Relaxed point defects in PbSnTe2 (P4/mmm)

Each is one defect in a periodic cell, named by the atoms that it adds and removes. Nearby atoms may have rearranged, and its site needn't be the most stable one. Unless it was free, the lattice is the bulk crystal's, which may come from another functional.

One interstitial Cd atom (CdPb12Sn12Te24, charge +2), relaxed in r2SCAN+rVV10:
49
Lattice="-4.5366 -9.0731 -6.4141 4.5366 -9.0731 6.4141 -9.0731 4.5366 6.4141" pbc="T T T"
Sn -6.837 -6.832 -3.267
Te -4.804 -9.149 -3.204
Sn -2.33 -11.767 -2.923
Sn -2.194 -6.354 -2.892
Te -6.784 -11.292 -0.052
Pb -8.771 -4.489 -0.141
Te -2.354 -2.353 -0.053
Te -2.244 -15.788 -0.045
Te -2.276 -11.449 0.036
Pb -4.462 -9.09 -0.014
Pb -0.041 -9.101 -0.022
Te -6.795 -6.903 -0.042
Te -11.281 -6.707 -0.044
Te -2.212 -6.73 0.047
Pb -4.623 -4.591 0.008
Cd -11.332 -4.5 1.99
Sn 2.184 -11.309 3.141
Sn -2.361 -2.334 3.147
Te -4.547 -13.591 3.154
Te 0.032 -13.584 3.191
Sn -6.845 -11.482 3.154
Te -9.095 -9.128 3.19
Te -4.492 -9.116 3.202
Te 0.001 -9.077 3.184
Sn -6.775 -6.831 3.15
Te -4.582 -4.634 3.176
Te -0.018 -4.586 3.207
Te -8.764 -4.495 3.201
Sn -6.768 -2.162 3.234
Te -9.033 0.035 3.213
Te -4.483 0.071 3.183
Sn -2.211 -11.189 3.316
Sn -2.413 -6.872 3.333
Pb 4.255 -9.142 6.245
Te -6.822 -11.471 6.305
Te -2.178 -11.245 6.399
Pb -8.958 -9.088 6.422
Pb -4.62 -9.125 6.413
Pb 0.064 -8.966 6.418
Te -2.33 -6.867 6.413
Te -6.774 -6.777 6.375
Pb -0.114 -4.579 6.412
Pb -4.529 -4.491 6.36
Te -6.834 -2.294 6.39
Pb -4.576 -0.029 6.409
Pb -9.02 0.099 6.44
Te -4.532 -4.543 9.542
Sn -6.785 -2.269 9.575
Sn -2.176 -6.676 9.667

One interstitial Cd atom (CdPb12Sn12Te24), relaxed in r2SCAN+rVV10:
49
Lattice="-4.5366 -9.0731 -6.4141 4.5366 -9.0731 6.4141 -9.0731 4.5366 6.4141" pbc="T T T"
Te -5.022 -9.122 -3.193
Sn -6.877 -6.751 -3.194
Sn -2.299 -11.703 -2.981
Sn -2.255 -6.477 -3.031
Pb -4.607 -9.148 -0.076
Te -2.302 -6.896 -0.058
Pb -8.936 -4.528 -0.063
Pb -4.563 -13.577 0.005
Pb 0.003 -13.638 0.005
Te -2.238 -11.29 -0.027
Pb -9.031 -9.024 -0.018
Te -6.761 -6.769 -0.019
Pb -0.029 -4.559 -0.034
Pb -4.531 -4.532 0.029
Te -2.263 -2.269 -0.043
Cd -11.32 -4.582 2.053
Te -9.049 -0.07 3.149
Te -4.649 -13.588 3.191
Te 0.062 -13.585 3.204
Sn -6.83 -11.405 3.227
Sn 2.196 -11.304 3.214
Te -9.137 -9.104 3.199
Te -4.401 -9.096 3.164
Te 0.004 -9.121 3.179
Sn -6.728 -6.836 3.24
Te -4.586 -4.688 3.195
Te -8.558 -4.463 3.229
Te -0.021 -4.514 3.175
Sn -2.361 -2.358 3.24
Te -4.46 0.121 3.186
Sn -2.221 -11.231 3.293
Sn -2.349 -6.84 3.261
Sn -6.733 -2.128 3.262
Te -6.768 -11.243 6.276
Te -2.237 -6.76 6.343
Te -6.841 2.15 6.275
Te -2.239 -11.338 6.381
Pb 4.399 -9.065 6.354
Pb -4.537 -9.049 6.356
Pb 0.022 -9.037 6.411
Te -6.834 -6.876 6.404
Te 2.246 -6.796 6.378
Pb -4.601 -4.581 6.399
Pb -9.001 -4.496 6.352
Te -2.345 -2.364 6.359
Te -6.75 -2.204 6.417
Sn -2.211 -6.783 9.648
Te -4.517 -4.507 9.6
Sn -6.76 -2.277 9.625

One interstitial Cd atom (CdPb12Sn12Te24, charge +1, atomic moments summing to 0.5 μB), relaxed in r2SCAN+rVV10:
49
Lattice="-4.5366 -9.0731 -6.4141 4.5366 -9.0731 6.4141 -9.0731 4.5366 6.4141" pbc="T T T"
Te -4.927 -9.147 -3.228
Sn -6.858 -6.801 -3.227
Sn -2.309 -11.732 -2.954
Sn -2.22 -6.385 -2.909
Pb -4.485 -9.081 -0.062
Te -11.286 -6.725 -0.053
Pb -8.801 -4.468 -0.116
Te -2.352 -2.349 -0.054
Te -2.243 -15.797 -0.045
Te -2.284 -11.419 0.01
Te -6.813 -6.885 -0.038
Te -2.21 -6.76 0.03
Pb -4.627 -4.599 0.015
Cd -11.327 -4.488 2.095
Te -4.593 -13.599 3.158
Te 0.046 -13.592 3.195
Sn -6.839 -11.463 3.191
Sn 2.18 -11.301 3.174
Te -9.117 -9.126 3.188
Te -4.442 -9.122 3.174
Te 0.003 -9.103 3.162
Sn -6.748 -6.857 3.197
Te -4.593 -4.679 3.18
Te -0.018 -4.552 3.19
Te -8.637 -4.502 3.172
Sn -2.368 -2.347 3.184
Sn -6.757 -2.14 3.246
Te -9.033 -0.013 3.188
Te -4.468 0.091 3.175
Sn -2.207 -11.205 3.304
Sn -2.389 -6.85 3.323
Te -6.829 -11.44 6.308
Pb 4.275 -9.136 6.289
Pb -9.102 -4.567 6.344
Te -2.164 -11.259 6.388
Pb -8.972 -9.073 6.418
Pb -4.616 -9.133 6.382
Pb 0.073 -8.962 6.403
Te -2.319 -6.854 6.396
Te -6.766 -6.802 6.39
Pb -0.109 -4.569 6.4
Pb -4.526 -4.493 6.372
Te -6.835 -2.287 6.396
Te -2.261 -2.243 6.364
Pb -4.588 -0.018 6.393
Pb -9.014 0.103 6.417
Te -4.53 -4.536 9.559
Sn -6.781 -2.26 9.604
Sn -2.189 -6.703 9.676
